Relaxed surfaces of KLiDy2Mo4O16 (C2/c)

Miller indices refer to the conventional cell with roughly a = 5.3 Å, b = 12.8 Å, c = 19.6 Å, beta = 93.2°. A slab's termination, or an adsorbate's site, needn't be the most stable one. Unless it was free, the lattice is the bulk crystal's, which may come from another functional.

A (001) slab (8 Dy, 4 K, 4 Li, 16 Mo and 64 O atoms), relaxed in r2SCAN+rVV10 with the first 48 atoms held:
96
Lattice="6.7495 0 0 2.8162 9.5247 0 0 0 34.6744" pbc="T T F"
Dy 1.356 1.522 13.179
Dy 6.138 6.284 13.179
O 4.703 4.352 13.257
O 2.736 9.114 13.257
O 3.792 1.639 13.382
O 8.575 6.401 13.382
O 2.045 3.64 13.86
O 6.828 8.402 13.86
Mo 4.732 2.894 14.343
Mo 2.765 7.656 14.343
O 6.41 2.409 14.539
O 4.444 7.171 14.539
O 1.849 0.418 15.101
O 6.632 5.18 15.101
Mo 1.468 4.429 15.421
Mo 6.251 9.191 15.421
O 4.109 3.492 15.845
O 8.892 8.255 15.845
O 4.491 0.973 15.886
O 2.524 5.735 15.886
O 1.449 3.231 16.68
O 6.232 7.993 16.68
K 6.721 1.14 17.337
Li 3.242 2.49 17.337
K 4.754 5.902 17.337
Li 8.025 7.253 17.337
O 2.494 0.701 17.994
O 7.277 5.463 17.994
O 4.563 2.392 18.83
O 3.056 4.447 18.788
O 2.597 7.155 18.83
O 7.839 9.209 18.788
Mo 1.386 4.628 19.253
Mo 6.169 9.39 19.253
O 7.542 2.976 19.574
O 5.576 7.739 19.574
O 0.647 0.022 20.135
O 5.43 4.784 20.135
Mo 4.582 3.256 20.331
Mo 2.615 8.018 20.331
O 3.205 0.831 20.814
O 7.988 5.594 20.814
O 3.031 3.482 21.293
O 7.814 8.245 21.293
O 5.591 2.202 21.418
O 3.624 6.965 21.418
Dy 1.222 1.846 21.495
Dy 6.005 6.608 21.495
K 4.065 5.331 8.104
O 2.91 3.046 8.322
O 7.545 7.738 8.391
Li 6.139 9.046 8.588
O 1.64 0.667 8.989
O 6.917 2.882 9.335
O 6.354 5.38 9.261
O 4.874 7.687 9.297
Mo 2.609 1.965 9.619
Mo 7.451 6.64 9.727
O 4.113 1.001 9.929
O 2.286 5.85 9.997
O 4.492 3.872 10.553
O 9.24 8.651 10.582
Mo 6.196 3.439 10.779
Mo 4.161 8.188 10.805
O 2.088 2.708 11.255
O 6.871 7.485 11.262
O 5.07 9.47 11.718
O 7.102 4.724 11.753
Dy 4.738 0.078 11.92
O 6.177 1.958 11.853
Dy 2.785 4.776 11.949
O 4.214 6.711 11.852
Dy 4.551 0.515 22.723
O 0.188 0.18 22.821
O 4.912 4.955 22.823
Dy 2.573 5.292 22.757
O 5.566 8.395 22.897
O 7.521 3.592 22.972
O 7.335 6.255 23.404
O 2.609 1.536 23.451
Mo 5.957 3.889 23.849
Mo 4.03 8.631 23.895
O 5.169 2.34 24.118
O 3.068 7.17 24.073
O 2.884 4.16 24.742
O 7.659 8.957 24.686
Mo 7.115 7.27 24.949
Mo 2.508 2.428 25.08
O 1.299 0.035 25.347
O 5.437 7.353 25.346
O 6.166 4.684 25.361
O 0.947 2.664 25.839
Li 7.966 4.675 26.137
O 3.534 1.854 26.325
O 7.963 6.589 26.3
K 5.912 0.923 26.601

A (001) slab (8 Dy, 4 K, 4 Li, 16 Mo and 64 O atoms), relaxed in r2SCAN+rVV10:
96
Lattice="5.1525 0 0 0 12.477 0 0 0 34.6744" pbc="T T F"
K 4.402 11.882 8.2
O 1.084 9.937 8.322
O 3.258 3.877 8.393
Li 1.629 2.912 8.55
O 5.05 1.914 8.896
O 2.392 1.173 9.241
O 0.014 7.493 9.372
O 2.642 7.775 9.374
Mo 4.316 3.322 9.639
Mo 1.875 9.294 9.71
O 0.675 4.267 9.88
O 3.215 10.456 10.044
O 3.431 5.471 10.609
O 0.618 11.911 10.551
Mo 1.758 0.741 10.805
Mo 4.341 6.997 10.775
O 3.404 2.884 11.187
O 0.911 9.248 11.305
O 0.888 2.084 11.658
O 3.14 0.188 11.83
O 0.597 6.464 11.843
O 3.558 8.301 11.83
Dy 1.784 4.436 11.9
Dy 4.358 10.582 11.975
Dy 4.27 1.823 13.161
Dy 1.693 8.055 13.186
O 0.395 12.241 13.232
O 5.086 4.111 13.331
O 2.93 5.981 13.268
O 2.537 10.348 13.43
O 2.562 3.239 13.798
O 0.021 9.531 13.918
Mo 4.306 5.453 14.327
Mo 1.715 11.699 14.361
O 2.82 0.582 14.523
O 0.223 6.833 14.54
O 0.32 1.86 15.069
O 2.913 8.085 15.127
Mo 1.632 3.029 15.378
Mo 4.194 9.278 15.455
O 0.852 4.519 15.823
O 3.519 5.073 15.823
O 3.362 10.735 15.945
O 0.903 11.4 15.864
O 2.719 2.543 16.643
O 0.148 8.813 16.711
K 1.513 6.631 17.312
Li 1.579 10.174 17.3
K 4.087 0.393 17.362
Li 4.021 3.936 17.375
O 0.299 2.574 17.963
O 2.881 8.781 18.032
O 2.238 4.496 18.729
O 4.697 5.162 18.811
O 4.748 10.757 18.851
O 2.081 11.312 18.851
Mo 1.405 3.04 19.22
Mo 3.968 9.268 19.296
O 2.686 1.847 19.548
O 0.127 8.099 19.605
O 0.225 0.594 20.134
O 2.78 6.82 20.152
Mo 3.885 5.461 20.313
Mo 1.293 11.691 20.347
O 0.427 3.293 20.757
O 3.038 9.477 20.877
O 3.063 4.109 21.244
O 0.513 10.35 21.343
O 0.053 6.002 21.443
O 2.669 12.219 21.406
Dy 3.907 1.817 21.488
Dy 1.33 8.062 21.513
Dy 1.242 4.344 22.7
O 5.003 0.226 22.831
O 2.042 2.062 22.845
O 2.46 6.427 22.844
Dy 3.816 10.674 22.774
O 4.711 8.322 23.016
O 4.689 3.009 23.37
O 2.195 9.122 23.487
Mo 1.259 0.759 23.9
Mo 3.841 6.98 23.87
O 4.982 5.672 24.123
O 2.168 11.709 24.066
O 2.385 4.218 24.63
O 4.925 10.506 24.794
Mo 3.725 3.055 24.964
Mo 1.284 9.56 25.035
O 0.434 1.255 25.302
O 2.957 1.537 25.301
O 3.208 7.412 25.433
O 0.55 8.152 25.778
Li 3.971 9.151 26.124
O 2.342 10.116 26.281
O 4.516 3.699 26.352
K 1.198 5.643 26.475

A (010) slab (8 Dy, 4 K, 4 Li, 16 Mo and 64 O atoms), relaxed in r2SCAN+rVV10:
96
Lattice="5.1525 0 0 0.8516 19.1144 0 0 0 29.2491" pbc="T T F"
O 4.227 1.909 7.888
O 1.351 7.648 7.888
K 2.789 4.779 8.076
O 1.299 0.5 8.838
O 4.28 9.057 8.838
Mo 0.102 1.774 9.24
Mo 5.476 7.783 9.24
O 0.99 3.285 9.427
O 4.588 6.273 9.427
O 1.666 11.757 10.006
O 4.764 16.914 10.006
O 3.636 3.426 10.191
O 1.943 6.131 10.191
Dy 2.992 9.997 10.366
Dy 3.438 18.674 10.366
O 4.321 0.908 10.642
Li 0.213 4.779 10.57
O 1.257 8.65 10.642
O 4.553 13.435 10.64
O 1.877 15.236 10.64
Mo 5.677 12.297 11.268
Mo 0.753 16.374 11.268
O 1.739 1.415 11.46
O 3.839 8.142 11.46
Mo 2.746 2.954 11.627
Mo 2.832 6.603 11.627
O 4.685 10.769 11.652
O 1.745 17.903 11.652
O 1.595 4.167 12.095
O 3.983 5.39 12.095
Li 3.215 14.336 12.065
O 2.164 10.383 12.526
O 4.266 18.288 12.526
O 1.438 13.004 12.582
O 4.992 15.667 12.582
Dy 0.037 0.691 12.842
Dy 5.541 8.866 12.842
O 3.955 2.606 12.891
O 1.623 6.951 12.891
O 3.871 12.837 13.387
O 2.559 15.835 13.387
Mo 3.055 11.364 13.8
Mo 3.375 17.307 13.8
O 1.473 2.07 14.158
O 4.106 7.487 14.158
K 0.213 4.779 14.373
O 4.364 10.24 14.374
O 2.066 18.431 14.374
O 3.938 0.683 14.875
O 1.64 8.874 14.875
K 0.639 14.336 14.877
O 1.898 11.628 15.091
O 4.531 17.044 15.091
Mo 2.629 1.807 15.449
Mo 2.949 7.75 15.449
O 3.445 3.279 15.862
O 2.133 6.278 15.862
Dy 0.463 10.248 16.407
O 4.381 12.163 16.358
O 2.049 16.508 16.358
Dy 5.967 18.424 16.407
O 1.738 0.826 16.723
O 1.012 3.447 16.667
O 4.566 6.11 16.667
O 3.84 8.731 16.723
Li 2.789 4.779 17.184
O 2.021 13.724 17.154
O 4.409 14.947 17.154
O 4.259 1.212 17.597
O 1.319 8.346 17.597
Mo 3.172 12.511 17.622
Mo 3.258 16.16 17.622
O 2.165 10.972 17.789
O 4.265 17.7 17.789
Mo 5.251 2.74 17.981
Mo 0.327 6.817 17.981
O 4.127 3.878 18.609
O 1.451 5.679 18.609
O 4.747 10.465 18.607
O 1.683 18.207 18.607
Li 0.639 14.336 18.68
Dy 2.567 0.44 18.883
Dy 3.012 9.117 18.883
O 4.061 12.984 19.058
O 2.368 15.688 19.058
O 1.24 2.2 19.243
O 4.338 7.357 19.243
O 1.416 12.842 19.822
O 5.014 15.83 19.822
Mo 0.528 11.331 20.009
Mo 5.902 17.341 20.009
O 1.724 10.057 20.411
O 4.705 18.614 20.411
K 3.215 14.336 21.173
O 4.653 11.466 21.361
O 1.777 17.206 21.361

A (021) slab (8 Dy, 4 K, 4 Li, 16 Mo and 64 O atoms), relaxed in r2SCAN+rVV10 with the first 46 atoms held:
96
Lattice="5.1525 0 0 -1.7247 20.1067 0 0 0 29.8025" pbc="T T F"
O 1.405 7.644 12.336
O -0.95 14.3 12.372
O 3.42 3.652 12.492
O 3.571 0.751 12.695
Mo 2.471 2.095 12.756
O 1.831 17.889 12.924
Dy 2.614 5.828 12.965
K 2.789 10.223 13.03
O -0.569 19.609 13.103
O 0.784 4.37 13.153
Mo 0.409 13.432 13.213
Dy 3.039 16.051 13.487
O 4.08 7.502 13.711
Mo 0.531 18.56 13.945
O -0.382 12.112 14.008
Li 4.94 0.553 14.205
O 1.21 14.764 14.195
O 1.667 2.111 14.302
O 2.092 12.262 14.6
O -0.418 17.147 14.65
Mo -0.017 3.874 14.732
O 4.344 2.339 14.868
O 3.777 5.072 14.899
O 1.376 6.542 14.904
O 0.808 9.275 14.935
Mo 0.017 7.739 15.071
O 3.846 14.573 15.153
O 1.335 19.459 15.202
O 3.486 9.503 15.501
Li 0.213 11.061 15.597
O 2.218 16.957 15.607
O -1.342 19.608 15.794
Mo 2.897 13.161 15.858
O 1.072 4.112 16.092
Dy 0.388 15.669 16.316
O 4.368 7.244 16.65
Mo 3.019 18.289 16.59
O 3.997 12.112 16.7
K 2.363 1.391 16.772
Dy 2.539 5.786 16.837
O 1.597 13.832 16.879
Mo 2.682 9.518 17.046
O 1.581 10.862 17.108
O 1.732 7.962 17.311
O -0.775 17.42 17.431
O 3.747 3.97 17.466
O 1.876 5.446 7.87
O -0.084 10.593 8.324
O 3.777 7.176 9.11
O 1.55 12.813 9.147
Mo 2.808 5.706 9.247
O 3.941 4.29 9.29
O 1.246 7.582 9.585
Li 2.866 8.882 9.611
Mo 0.587 11.365 9.678
O -0.611 15.273 9.709
O 0.894 17.703 9.79
Dy 3.036 13.688 10.45
O 1.726 10.275 10.453
O -0.795 12.018 10.692
Mo 0.356 16.361 10.715
O 1.784 5.276 10.805
K 3.1 19.257 10.889
Dy 0.047 3.999 11.015
Mo 0.214 7.566 10.992
O 4.372 8.985 11.058
O 1.266 2.056 11.432
O 1.824 15.503 11.392
O 4.344 6.05 11.453
O -0.745 17.037 11.945
O 1.552 12.842 12.026
O 1.875 18.878 17.776
O -0.979 14.683 17.858
O 0.808 5.564 18.349
O 3.887 9.558 18.37
O 1.603 16.217 18.41
O 0.781 2.629 18.744
Mo -0.214 4.048 18.811
Dy -0.047 7.615 18.788
K 0.328 12.463 18.914
O 3.369 6.337 18.998
Mo 3.072 15.359 19.087
O -0.93 19.702 19.11
O 3.426 1.339 19.349
Dy 0.391 18.033 19.353
O 2.534 14.017 20.012
Mo 4.565 0.249 20.125
O -1.113 16.447 20.094
Li 2.286 2.731 20.192
O 3.906 4.031 20.218
O 1.212 7.324 20.513
Mo 2.344 5.908 20.556
O 1.376 4.438 20.693
O 1.878 18.907 20.656
O 0.084 1.02 21.479
O 3.277 6.168 21.932

A (011) slab (12 Dy, 6 K, 6 Li, 24 Mo and 96 O atoms), relaxed in r2SCAN+rVV10 with the first 90 atoms held:
144
Lattice="5.1525 0 0 0.8516 22.8262 0 0 0 33.8627" pbc="T T F"
O 4.794 17.77 12.104
O 1.27 15.351 12.285
Dy 5.19 6.337 12.445
O 4.669 12.975 12.352
O 0.844 4.113 12.553
O 1.504 8.147 12.729
Mo 5.595 19.312 12.707
O 3.361 4.978 13.004
Dy 2.965 16.711 13.123
Mo 5.047 2.679 13.212
Mo 5.473 14.17 13.332
O 0.995 1.365 13.502
O 3.384 10.177 13.45
Li 2.789 12.074 13.626
O 1.802 18.692 13.745
O 4.506 20.223 13.744
O 0.91 10.545 13.938
Mo 2.593 8.73 13.981
O 3.952 7.531 14.131
O 4.173 15.083 14.144
O 3.732 0.264 14.221
O 1.421 13.376 14.418
O 1.2 6.11 14.508
O 1.831 21.383 14.495
O 4.243 3.095 14.701
Mo 2.559 4.91 14.658
O 1.498 16.243 14.894
O 4.202 17.775 14.894
Li 2.363 1.566 15.012
O 4.158 12.275 15.136
O 1.768 3.463 15.188
Mo 5.684 22.296 15.307
Mo 5.258 10.962 15.426
Dy 3.039 19.755 15.516
O 1.792 8.662 15.635
O 3.648 5.493 15.909
Mo 5.561 17.155 15.932
O 4.309 9.527 16.086
Dy 5.115 7.303 16.194
O 0.484 0.665 16.287
O 4.734 21.115 16.354
O 1.21 18.696 16.535
O 1.405 11.337 16.589
K 2.789 14.008 16.589
O 2.959 0.963 16.82
O 4.77 16.087 17.043
K 4.94 3.042 17.273
O 1.171 5.713 17.274
O 2.218 21.18 17.328
O 3.846 18.761 17.509
O 2.092 16.385 17.576
Dy 2.614 9.747 17.669
O 3.42 7.523 17.777
Mo 3.019 22.722 17.931
O 4.08 11.557 17.953
O 0.784 8.388 18.228
Dy 5.541 20.121 18.347
Mo 2.471 6.089 18.436
Mo 2.897 17.58 18.556
O 3.571 4.775 18.726
O 0.808 13.587 18.675
Li 5.365 15.484 18.85
O 1.078 0.807 18.968
O 4.378 22.102 18.969
Mo 5.169 12.14 19.205
O 3.486 13.955 19.162
O 1.156 3.674 19.445
O 1.376 10.941 19.355
O 1.597 18.493 19.368
O 3.997 16.786 19.642
O 3.556 1.967 19.719
O 3.777 9.52 19.732
O 1.667 6.505 19.925
Mo 5.135 8.32 19.882
O 4.074 19.653 20.119
O 1.626 21.185 20.118
Li 4.94 4.976 20.236
O 4.344 6.873 20.412
O 1.581 15.685 20.36
Mo 2.256 2.88 20.531
Dy 4.764 0.339 20.74
Mo 2.682 14.372 20.651
O 4.368 12.072 20.859
O 1.072 8.903 21.133
Mo 2.985 20.565 21.156
O 1.732 12.937 21.31
Dy 2.539 10.713 21.418
O 3.06 4.075 21.511
O 1.307 1.699 21.578
O 3.786 22.106 21.759
O 0.494 1.484 7.942
O 3.079 6.827 8.493
O 1.972 19.554 8.934
O 4.231 17.753 9.218
O 3.74 3.001 9.401
Mo 4.942 1.649 9.465
O 3.92 13.041 9.6
O 1.646 14.682 9.647
O 1.694 8.831 9.853
Li 5.62 21.008 9.905
O 4.347 0.05 9.964
Mo 2.544 7.344 10.012
Mo 3.076 18.832 10.034
Dy 5.553 16.316 10.407
O 1.112 2.155 10.625
O 1.549 5.92 10.745
Mo 2.886 13.864 10.667
O 4.012 20.104 10.827
Dy 2.455 3.79 10.976
O 4.004 7.509 11.091
O 2.102 17.695 11.11
K 5.315 10.608 11.191
O 3.815 15.371 11.344
O 1.277 20.373 11.609
O 2.118 12.691 11.723
K 3.22 22.524 11.932
O 3.739 2.281 12.07
O 3.99 14.77 21.793
K 5.36 17.353 21.931
O 0.458 4.359 22.14
O 2.151 19.504 22.254
O 3.914 1.679 22.519
K 2.413 6.443 22.672
O 3.724 9.541 22.772
O 1.326 22.181 22.753
Dy 5.273 13.26 22.887
O 4.569 19.773 23.036
O 1.027 11.13 23.117
Mo 4.842 3.186 23.196
O 1.465 14.895 23.238
Dy 2.175 0.734 23.456
Mo 5.505 21.045 23.829
Mo 5.185 9.706 23.851
O 3.381 17.001 23.899
O 0.882 8.219 24.009
Li 2.961 18.869 23.957
O 0.931 2.368 24.216
O 3.809 4.009 24.263
Mo 2.787 15.401 24.397
O 3.989 14.049 24.462
O 4.349 22.124 24.645
O 1.455 20.323 24.929
O 4.649 10.223 25.369
O 2.082 15.566 25.92

A (011) slab (12 Dy, 6 K, 6 Li, 24 Mo and 96 O atoms), relaxed in r2SCAN+rVV10 with the first 94 atoms held:
144
Lattice="5.1525 0 0 0.8516 22.8262 0 0 0 34.4123" pbc="T T F"
K 2.363 6.452 12.324
O 3.747 9.123 12.324
O 3.942 1.764 12.379
O 4.669 19.795 12.627
O 1.27 22.171 12.559
Dy 5.19 13.157 12.719
O 0.844 10.933 12.827
Mo 4.744 3.306 12.982
O 1.504 14.967 13.004
O 3.361 11.798 13.279
Dy 2.113 0.705 13.398
Mo 5.047 9.499 13.487
Mo 5.473 20.99 13.607
O 3.384 16.997 13.725
O 0.995 8.185 13.777
Li 2.789 18.894 13.901
O 0.95 2.685 14.02
O 3.655 4.217 14.019
O 0.91 17.365 14.213
Mo 2.593 15.55 14.256
O 3.952 14.351 14.406
O 4.173 21.903 14.419
O 3.732 7.084 14.495
O 1.421 20.196 14.693
O 0.979 5.377 14.769
O 1.2 12.93 14.783
Mo 2.559 11.73 14.933
O 4.243 9.915 14.976
O 0.646 0.237 15.169
O 3.351 1.769 15.169
Li 2.363 8.386 15.287
O 4.158 19.095 15.411
O 1.768 10.283 15.463
Mo 4.832 6.29 15.581
Mo 5.258 17.782 15.701
Dy 2.188 3.749 15.791
O 1.792 15.482 15.909
Mo 4.71 1.148 16.207
O 3.648 12.313 16.184
O 4.309 16.347 16.361
Dy 5.115 14.123 16.469
O 3.883 5.109 16.629
O 0.484 7.485 16.562
O 0.359 2.69 16.809
O 1.405 18.157 16.864
K 2.789 20.828 16.864
O 2.959 7.784 17.094
O 3.919 0.081 17.318
K 4.94 9.862 17.548
O 1.171 12.533 17.548
O 1.366 5.174 17.603
O 2.994 2.755 17.784
O 1.241 0.379 17.851
Dy 2.614 16.567 17.943
O 3.42 14.343 18.052
Mo 2.167 6.716 18.206
O 4.08 18.377 18.228
O 0.784 15.208 18.503
Dy 4.689 4.115 18.622
Mo 2.471 12.909 18.711
Mo 2.045 1.574 18.831
O 0.808 20.407 18.949
O 3.571 11.595 19.001
Li 5.365 22.304 19.125
O 3.526 6.095 19.244
O 1.078 7.627 19.243
O 3.486 20.775 19.437
Mo 5.169 18.96 19.48
O 0.745 2.487 19.643
O 1.376 17.761 19.63
O 1.156 10.494 19.719
O 3.145 0.78 19.917
O 3.556 8.787 19.994
O 3.777 16.34 20.007
O 1.667 13.325 20.2
Mo 5.135 15.14 20.157
O 3.222 3.647 20.393
O 0.775 5.179 20.393
Li 4.94 11.796 20.511
O 1.581 22.505 20.635
O 4.344 13.693 20.687
Mo 2.256 9.7 20.805
Mo 2.682 21.192 20.925
Dy 4.764 7.159 21.015
O 4.368 18.892 21.133
Mo 2.133 4.558 21.431
O 1.072 15.723 21.408
O 1.732 19.758 21.585
Dy 2.539 17.533 21.693
O 3.06 10.895 21.786
O 1.307 8.519 21.853
O 2.935 6.1 22.033
K 4.514 1.412 22.088
O 3.981 21.567 22.088
O 4.436 11.368 7.944
O 1.32 13.249 8.581
Li 5.601 14.904 8.562
O 3.908 14.083 8.927
O 1.389 3.512 9.12
Mo 5.411 11.949 9.183
O 3.559 1.766 9.537
O 1.297 10.558 9.65
O 1.745 15.594 9.944
O 3.917 19.759 9.888
O 1.671 21.441 9.928
Mo 2.342 2.822 10.334
Mo 2.795 14.25 10.285
Dy 4.758 0.339 10.687
O 4.309 12.098 10.727
Mo 2.913 20.649 10.947
O 1.737 12.93 11.145
O 3.109 4.082 11.29
O 1.293 1.657 11.358
Dy 2.619 10.847 11.357
O 3.931 14.726 11.567
K 5.387 17.536 11.569
O 3.839 22.144 11.605
O 0.422 4.379 11.937
O 2.125 19.498 12.033
O 0.451 11.192 22.38
O 1.303 3.485 22.475
O 3.89 8.546 22.808
K 2.341 13.155 22.844
O 3.798 15.965 22.845
O 3.768 3.782 23.123
O 0.432 6.207 23.055
Dy 5.11 19.843 23.055
O 0.839 17.761 23.267
Mo 4.815 10.041 23.466
Dy 2.119 7.525 23.725
O 3.419 18.593 23.685
Mo 4.535 5.042 24.078
Mo 4.933 16.44 24.127
O 0.905 9.249 24.485
O 3.812 10.931 24.524
O 0.831 15.096 24.469
O 1.279 20.132 24.763
O 3.318 6.098 24.875
Mo 2.317 18.742 25.229
O 0.336 4.352 25.292
O 3.82 16.608 25.485
O 1.257 17.441 25.832
Li 2.127 15.786 25.851
O 3.293 19.322 26.469

A (001) slab (16 Dy, 8 K, 8 Li, 32 Mo and 128 O atoms), relaxed in r2SCAN+rVV10 with the first 104 atoms held:
192
Lattice="6.7495 0 0 2.8162 9.5247 0 0 0 53.7887" pbc="T T F"
O 1.449 3.231 16.68
O 6.232 7.993 16.68
K 6.721 1.14 17.337
Li 3.242 2.49 17.337
K 4.754 5.902 17.337
Li 8.025 7.253 17.337
O 2.494 0.701 17.994
O 7.277 5.463 17.994
O 4.563 2.392 18.83
O 3.056 4.447 18.788
O 2.597 7.155 18.83
O 7.839 9.209 18.788
Mo 1.386 4.628 19.253
Mo 6.169 9.39 19.253
O 7.542 2.976 19.574
O 5.576 7.739 19.574
O 0.647 0.022 20.135
O 5.43 4.784 20.135
Mo 4.582 3.256 20.331
Mo 2.615 8.018 20.331
O 3.205 0.831 20.814
O 7.988 5.594 20.814
O 3.031 3.482 21.293
O 7.814 8.245 21.293
O 5.591 2.202 21.418
O 3.624 6.965 21.418
Dy 1.222 1.846 21.495
Dy 6.005 6.608 21.495
Dy 4.553 0.515 22.736
Dy 2.586 5.278 22.736
O 0.184 0.159 22.814
O 4.967 4.921 22.814
O 7.527 3.641 22.939
O 5.56 8.404 22.939
O 2.57 1.53 23.417
O 7.353 6.292 23.417
Mo 5.975 3.868 23.9
Mo 4.009 8.63 23.9
O 5.128 2.34 24.096
O 3.161 7.102 24.096
O 3.015 4.147 24.658
O 7.798 8.91 24.658
Mo 2.422 2.496 24.979
Mo 7.204 7.258 24.979
O 7.501 2.677 25.443
O 5.994 4.732 25.402
O 5.535 7.439 25.443
O 4.027 9.494 25.402
O 3.281 1.66 26.237
O 8.064 6.423 26.237
K 5.803 1.222 26.894
Li 7.316 4.633 26.894
K 3.837 5.984 26.894
Li 5.349 9.396 26.894
O 2.359 3.893 27.551
O 7.142 8.655 27.551
O 1.284 1.389 28.345
O 6.067 6.151 28.345
O 6.448 3.631 28.387
O 4.482 8.394 28.387
Mo 2.339 2.695 28.81
Mo 7.122 7.457 28.81
O 3.925 1.943 29.131
O 8.708 6.706 29.131
O 4.147 4.715 29.692
O 8.93 9.477 29.692
Mo 5.826 4.23 29.888
Mo 3.859 8.992 29.888
O 1.763 3.484 30.372
O 6.546 8.246 30.372
O 1.982 0.723 30.85
O 6.765 5.485 30.85
O 5.854 2.772 30.975
O 3.888 7.534 30.975
Dy 4.419 0.84 31.052
Dy 2.452 5.602 31.052
Dy 1.031 2.309 32.293
Dy 5.813 7.071 32.293
O 6.345 0.377 32.371
O 4.378 5.139 32.371
O 3.467 2.426 32.496
O 8.25 7.188 32.496
O 1.72 4.427 32.974
O 6.503 9.189 32.974
Mo 4.407 3.681 33.458
Mo 9.189 8.443 33.458
O 6.085 3.196 33.654
O 4.119 7.958 33.654
O 1.524 1.205 34.215
O 6.307 5.967 34.215
Mo 3.11 0.454 34.536
Mo 7.893 5.216 34.536
O 4.166 1.76 35.001
O 3.784 4.28 34.959
O 2.199 6.522 35.001
O 8.567 9.042 34.959
O 7.873 4.018 35.794
O 5.907 8.78 35.794
K 6.396 1.927 36.452
Li 2.917 3.277 36.452
K 4.429 6.689 36.452
Li 7.7 8.04 36.452
O 2.169 1.488 37.109
O 6.952 6.25 37.109
K 4.072 5.336 8.108
O 2.912 3.057 8.318
O 7.544 7.729 8.397
Li 6.136 9.043 8.593
O 1.64 0.675 8.952
O 6.923 2.882 9.334
O 6.357 5.374 9.278
O 4.873 7.687 9.307
Mo 2.601 1.965 9.604
Mo 7.457 6.635 9.737
O 4.103 0.997 9.918
O 2.291 5.843 10.006
O 4.496 3.868 10.553
O 9.234 8.64 10.576
Mo 6.2 3.439 10.778
Mo 4.153 8.174 10.816
O 2.087 2.702 11.249
O 6.876 7.476 11.272
O 5.061 9.467 11.709
O 6.175 1.951 11.845
O 7.109 4.713 11.764
Dy 4.729 0.079 11.909
O 4.219 6.695 11.86
Dy 2.795 4.761 11.956
Dy 1.341 1.529 13.168
Dy 6.154 6.274 13.194
O 2.735 9.092 13.236
O 4.715 4.332 13.262
O 3.781 1.633 13.373
O 8.582 6.383 13.396
O 6.82 8.409 13.846
O 2.051 3.628 13.873
Mo 2.765 7.651 14.343
Mo 4.727 2.876 14.35
O 6.407 2.394 14.54
O 4.446 7.167 14.536
O 1.842 0.409 15.091
O 6.637 5.176 15.111
Mo 1.477 4.432 15.428
Mo 6.245 9.187 15.414
O 4.112 3.491 15.849
O 8.885 8.259 15.838
O 4.48 0.975 15.875
O 2.529 5.738 15.902
O 4.701 0.477 37.891
O 2.727 5.226 37.912
O 9.023 7.946 37.937
O 4.235 3.174 37.951
Mo 3.035 0.664 38.365
Mo 7.803 5.408 38.372
O 7.212 3.759 38.702
O 5.246 8.54 38.675
O 5.088 5.58 39.245
O 0.324 0.817 39.255
Mo 4.235 4.056 39.444
Mo 9.041 8.811 39.438
O 2.887 1.637 39.926
O 7.651 6.369 39.934
O 2.691 4.28 40.42
O 7.484 9.037 40.39
O 3.286 7.748 40.521
Dy 0.909 2.618 40.636
O 5.257 3.038 40.555
Dy 5.67 7.412 40.585
Dy 4.229 1.312 41.835
O 6.605 0.972 41.943
O 4.582 5.758 41.931
Dy 2.24 6.082 41.872
O 5.229 9.193 41.997
O 7.197 4.381 42.099
O 7.004 7.058 42.505
O 2.286 2.324 42.578
Mo 5.621 4.68 42.95
Mo 3.703 9.418 43.014
O 4.836 3.131 43.236
O 2.733 7.963 43.185
O 4.506 0.224 43.797
O 2.566 4.955 43.858
Mo 6.781 8.061 44.052
Mo 2.193 3.225 44.205
O 5.1 8.139 44.441
O 0.971 0.819 44.468
O 5.839 5.471 44.461
O 7.387 3.456 44.976
Li 7.618 5.463 45.261
O 3.222 2.653 45.449
O 7.625 7.378 45.406
K 5.593 1.709 45.716
